Relaxed structures: R3m BaTiO3(11-20) on Pm-3m SrTiO3(110)

1 cell of BaTiO3(11-20) on 1 of SrTiO3(110), with [1-10-1] along [001]; the film is strained by −2.4% and −2.7% in the plane and +1.7% along its normal. The learned potential PET-MAD placed the film on the substrate, for up to three pairs of terminations. DFT then relaxed up to 6 Å on each side of the interface, with the rest of the substrate held and the rest of the film rigid, and the same atoms of each slab alone.

The interface (7 Ba, 42 O, 7 Sr and 14 Ti atoms), relaxed in r2SCAN+rVV10:
70
Lattice="3.902 0 0 0 5.5182 0 0 0 51.84" pbc="T T F"
O 1.954 4.438 6.513
O 0.002 2.602 7.418
Ti 1.952 3.034 7.541
Sr 0.001 0.075 7.595
O 1.952 1.203 8.831
O 1.95 3.964 9.091
Ti 1.953 0.065 10.319
O 0 5.502 10.326
Sr 0.001 2.793 10.365
O 1.951 1.38 11.711
O 1.951 4.139 11.711
Sr 0 0 13.091
O 0 2.759 13.091
Ti 1.951 2.759 13.091
O 1.951 1.38 14.47
O 1.951 4.139 14.47
O 0 0 15.85
Ti 1.951 0 15.85
Sr 0 2.759 15.85
O 1.951 1.38 17.23
O 1.951 4.139 17.23
Sr 0 0 18.609
O 0 2.759 18.609
Ti 1.951 2.759 18.609
O 1.952 1.37 19.983
O 1.952 4.129 19.989
Ti 1.938 0.009 21.361
Sr 3.894 2.763 21.36
O 0.002 5.51 21.36
O 1.953 1.364 22.74
O 1.953 4.126 22.738
Sr 3.891 0.011 24.127
O 0 2.743 24.081
Ti 1.937 2.782 24.104
O 1.95 1.334 25.495
O 1.95 4.135 25.491
Ti 1.94 0.037 26.906
Ba 3.895 2.764 26.929
O 3.9 5.498 26.886
O 1.947 1.341 28.33
O 1.947 4.105 28.361
Ba 3.894 0.011 29.773
O 3.899 2.728 29.775
Ti 1.942 2.82 29.774
O 1.949 1.34 31.23
O 1.949 4.092 31.182
Ti 1.92 0.083 32.636
Ba 3.889 2.771 32.638
O 0.009 5.462 32.639
O 1.948 1.304 34.058
O 1.95 4.064 34.099
Ba 3.889 0.012 35.514
O 0.009 2.703 35.516
Ti 1.92 2.842 35.513
O 1.948 4.063 36.934
O 1.95 1.304 36.975
Ti 1.92 0.083 38.389
Ba 3.889 2.771 38.39
O 0.009 5.462 38.392
O 1.948 1.304 39.81
O 1.95 4.064 39.851
Ba 3.891 5.507 41.229
O 0.001 2.695 41.274
Ti 1.929 2.838 41.282
O 1.948 1.308 42.65
O 1.947 4.007 42.731
Ti 1.944 0.184 44.059
O 3.899 5.337 44.17
Ba 3.896 2.738 44.279
O 1.946 1.38 45.333

The strained slab of R3m BaTiO3(11-20) alone (7 Ba, 21 O and 7 Ti atoms), relaxed in r2SCAN+rVV10:
35
Lattice="3.902 0 0 0 5.5182 0 0 0 33.6" pbc="T T F"
O 1.945 1.402 6.992
Ba 3.896 2.75 8.051
O 3.896 5.353 8.152
Ti 1.945 0.198 8.252
O 1.946 4.021 9.578
O 1.946 1.317 9.672
O 3.899 2.712 11.039
Ti 1.936 2.851 11.035
Ba 3.892 0.002 11.073
O 1.948 4.1 12.442
O 1.948 1.334 12.523
Ti 1.918 0.087 13.919
Ba 3.888 2.776 13.921
O 0.007 5.467 13.922
O 1.946 1.308 15.341
O 1.948 4.068 15.382
Ba 3.888 0.017 16.797
O 0.007 2.707 16.799
Ti 1.918 2.846 16.795
O 1.946 4.067 18.217
O 1.948 1.309 18.258
Ti 1.918 0.087 19.672
Ba 3.888 2.776 19.673
O 0.007 5.467 19.675
O 1.946 1.308 21.093
O 1.948 4.068 21.134
Ba 3.89 5.512 22.512
O 3.901 2.699 22.556
Ti 1.928 2.843 22.565
O 1.946 1.312 23.932
O 1.945 4.012 24.014
Ti 1.943 0.189 25.342
O 3.897 5.341 25.453
Ba 3.894 2.742 25.561
O 1.944 1.385 26.616
